Relaxed structures: Zn0.0625Cd0.9375Se/Zn0.125Cd0.8125Mg0.0625S0.5625Se0.4375 on Zn0.125Cd0.875Se(001)

Each layer is strained to the substrate's lattice, and an alloy is one quasirandom cell.

Bulk Zn0.125Cd0.8125Mg0.0625S0.5625Se0.4375, strained in its (001) plane (13 Cd, 1 Mg, 9 S, 7 Se and 2 Zn atoms), relaxed in r2SCAN+rVV10:
32
Lattice="8.5659 0 0 0 8.5659 0 0 0 11.2911" pbc="T T T"
Zn 4.387 0.028 0.745
Cd 8.536 4.313 0.729
Cd 8.468 8.534 0.684
Cd 4.32 4.261 0.799
Se 2.231 0.007 1.987
S 2.121 4.286 2.075
S 6.331 8.447 2.106
S 6.455 4.397 2.19
Cd 6.462 2.117 3.396
Zn 6.47 6.432 3.399
Cd 2.087 2.179 3.485
Cd 2.093 6.397 3.483
Se 4.415 6.4 4.789
S 8.418 6.42 4.758
Se 4.306 2.171 4.905
S 8.529 2.166 4.874
Cd 8.52 8.548 6.188
Cd 8.466 4.317 6.268
Cd 4.319 8.531 6.331
Cd 4.372 4.324 6.416
Se 2.099 0.011 7.743
Se 2.107 4.263 7.782
Se 6.467 8.525 7.84
S 6.457 4.325 7.868
Mg 6.467 6.367 9.221
Cd 6.419 2.184 9.265
Cd 2.103 6.439 9.279
Cd 2.176 2.114 9.357
S 8.488 6.407 10.584
S 8.545 2.155 10.672
Se 4.349 6.519 10.672
S 4.337 2.036 10.769

A superlattice of the two layers (41 Cd, 1 Mg, 14 S, 34 Se and 6 Zn atoms), relaxed in r2SCAN:
96
Lattice="8.5659 0 0 0 8.5659 0 0 0 35.3495" pbc="T T T"
Cd 8.502 4.326 0.594
Zn 8.519 8.542 0.638
Cd 4.302 4.328 0.772
Cd 4.29 8.54 0.781
Se 1.978 8.536 2.098
Se 2.073 4.306 2.178
Se 6.555 8.561 2.161
Se 6.457 4.291 2.268
Cd 2.092 2.115 3.673
Cd 2.092 6.446 3.733
Cd 6.449 2.109 3.756
Cd 6.449 6.46 3.771
Se 4.25 2.135 5.246
Se 0.013 2.139 5.317
Se 0 6.426 5.342
Se 4.26 6.43 5.271
Cd 4.274 0.007 6.834
Cd 4.275 4.275 6.839
Cd 0.002 0.008 6.873
Cd 0 4.274 6.874
Se 2.146 -0.001 8.409
Se 6.414 0 8.402
Se 2.138 4.285 8.43
Se 6.422 4.284 8.424
Cd 2.109 2.129 9.972
Cd 6.465 2.129 9.973
Cd 2.109 6.438 9.98
Cd 6.466 6.438 9.981
Se 4.286 2.147 11.466
Se 4.285 6.419 11.48
Se 0.008 2.048 11.594
Se 0.009 6.528 11.609
Zn 0.022 0.015 13.012
Cd 4.287 0.007 13.007
Cd 4.274 4.276 13.017
Cd 0.029 4.281 13.067
Se 2.048 0.024 14.447
Se 6.544 0.011 14.417
Se 2.178 4.259 14.621
Se 6.41 4.271 14.565
Cd 6.416 6.471 16.022
Cd 2.181 2.076 16.145
Cd 6.418 2.091 16.059
Cd 2.18 6.486 16.057
Se 0.001 6.419 17.541
Se 8.548 2.139 17.618
Se 4.314 6.553 17.639
Se 4.339 2.013 17.717
Cd 4.323 4.316 19.099
Cd 8.545 4.314 19.116
Zn 4.383 8.528 19.132
Cd 8.489 8.527 19.102
Se 2.248 8.559 20.412
S 2.146 4.286 20.456
S 6.329 8.43 20.502
S 6.439 4.411 20.557
Cd 6.448 2.126 21.785
Zn 6.474 6.424 21.822
Cd 2.111 2.187 21.89
Cd 2.099 6.377 21.903
Se 4.42 6.399 23.22
S 8.422 6.414 23.186
Se 4.317 2.168 23.333
S 8.529 2.16 23.267
Cd 8.521 8.556 24.622
Cd 8.468 4.301 24.694
Cd 4.371 4.324 24.849
Cd 4.319 8.528 24.771
Se 2.1 0.01 26.198
Se 2.107 4.26 26.222
S 6.46 4.322 26.302
Se 6.468 8.523 26.292
Cd 6.408 2.191 27.722
Cd 2.117 6.43 27.737
Mg 6.479 6.355 27.666
Cd 2.179 2.119 27.817
S 8.49 6.391 29.038
S 8.539 2.172 29.13
Se 4.368 6.492 29.147
S 4.336 2.062 29.252
Cd 8.455 8.534 30.411
Zn 4.4 0.025 30.485
Cd 8.529 4.316 30.511
Cd 4.32 4.267 30.644
Se 2.224 0 31.7
S 2.091 4.286 31.908
S 6.336 8.459 31.86
S 6.481 4.405 32.037
Cd 6.483 2.09 33.224
Zn 6.479 6.484 33.215
Cd 2.038 2.122 33.256
Cd 2.05 6.447 33.266
Se 4.39 6.436 34.546
S 8.414 6.576 34.615
S 8.534 2.01 34.742
Se 4.273 2.15 34.653
